Relaxed structures: GaAs0.5P0.5/MgS on Ge(110)

Each layer is strained to the substrate's lattice, and an alloy is one quasirandom cell.

A superlattice of the two layers (As16Ga32Mg32P16S32), relaxed in r2SCAN:
128
Lattice="7.9903 0 0 0 11.3 0 0 0 31.4777" pbc="T T T"
As 2.005 4.366 0.932
Ga 7.946 0.007 1.032
As 5.985 4.362 0.961
As 2.008 9.979 0.959
P 5.981 9.997 0.989
Ga 4.038 0.045 1.079
Ga 7.989 5.741 1.089
Ga 3.996 5.756 1.085
P 4.01 1.556 2.904
As 7.977 1.564 2.903
Ga 2.05 2.933 2.901
P 4.009 7.253 2.923
P 7.975 7.253 2.906
Ga 5.99 8.63 2.923
Ga 5.941 2.98 2.965
Ga 1.998 8.584 2.959
Ga 0 0.044 4.829
Ga 3.996 0.092 4.79
As 2.011 4.418 4.84
P 5.976 4.419 4.85
Ga 4.044 5.839 4.848
Ga 7.937 5.792 4.789
P 2.013 10.017 4.846
P 5.978 10.021 4.851
As 4.009 1.549 6.769
As 7.975 1.545 6.767
Ga 1.997 2.963 6.796
Ga 5.991 3.01 6.754
P 4.01 7.245 6.775
As 7.978 7.243 6.769
Ga 2.05 8.614 6.755
Ga 5.943 8.657 6.798
Ga 7.935 0.092 8.733
Ga 3.997 5.882 8.729
Ga 4.047 0.136 8.775
As 2.013 4.415 8.764
As 5.978 4.417 8.763
Ga 7.989 5.834 8.777
As 2.01 10.027 8.759
P 5.977 10.023 8.752
P 4.012 1.54 10.685
As 7.976 1.545 10.693
Ga 2.052 2.911 10.7
Ga 5.941 2.962 10.744
P 4.009 7.248 10.673
P 7.975 7.244 10.678
Ga 1.998 8.574 10.737
Ga 5.991 8.62 10.682
Ga 3.997 0.107 12.574
Ga 7.989 0.064 12.634
As 2.011 4.432 12.622
P 5.976 4.43 12.622
Ga 7.939 5.805 12.558
Ga 4.043 5.852 12.594
P 2.011 10.033 12.625
P 5.981 10.034 12.609
Ga 5.992 2.919 14.448
Ga 2.042 8.521 14.439
Ga 5.952 8.535 14.443
Ga 1.998 2.877 14.498
P 4.005 7.202 14.532
As 4.008 1.51 14.571
As 7.977 1.512 14.598
As 7.985 7.182 14.563
S 2.011 4.132 16.532
S 5.98 4.139 16.504
Mg 3.994 5.599 16.488
S 2.008 9.749 16.504
S 5.983 9.749 16.509
Mg 0.002 5.548 16.559
Mg 3.997 11.189 16.573
Mg 7.989 11.172 16.58
Mg 2.001 2.677 18.518
Mg 5.99 2.68 18.496
S 3.994 6.921 18.544
Mg 2 8.319 18.507
Mg 5.99 8.315 18.511
S -0.001 1.277 18.572
S 3.996 1.277 18.574
S 0.001 6.925 18.572
S 1.998 4.099 20.507
S 5.993 4.097 20.493
Mg 0 5.504 20.545
Mg 3.996 5.505 20.525
S 1.998 9.747 20.496
S 5.993 9.744 20.499
Mg -0.001 11.155 20.543
Mg 3.996 11.153 20.545
S -0.001 1.279 22.522
S 3.996 1.277 22.525
Mg 1.999 2.686 22.498
Mg 5.992 2.688 22.491
S 0 6.929 22.525
S 3.996 6.926 22.512
Mg 1.999 8.334 22.49
Mg 5.992 8.336 22.498
S 1.998 4.106 24.482
S 5.992 4.104 24.479
Mg 0 5.512 24.512
Mg 3.996 5.513 24.505
S 5.992 9.748 24.49
S 1.999 9.751 24.478
Mg -0.001 11.158 24.505
Mg 3.996 11.16 24.513
S 0 1.275 26.494
S 3.995 1.273 26.507
Mg 1.998 2.683 26.462
Mg 5.992 2.682 26.461
S 0 6.92 26.51
S 3.995 6.917 26.507
Mg 1.999 8.325 26.457
Mg 5.992 8.326 26.476
S 1.997 4.1 28.438
S 5.993 4.1 28.437
S 1.998 9.751 28.425
Mg 3.998 5.499 28.505
Mg 7.987 5.503 28.508
S 5.992 9.747 28.452
Mg 3.998 11.146 28.496
Mg 7.988 11.143 28.474
Mg 1.996 2.702 30.438
Mg 5.994 2.719 30.445
Mg 1.998 8.368 30.431
S 4.005 1.276 30.502
S 7.98 1.269 30.474
S 4.008 6.961 30.496
S 7.978 6.959 30.5
Mg 5.992 8.417 30.5
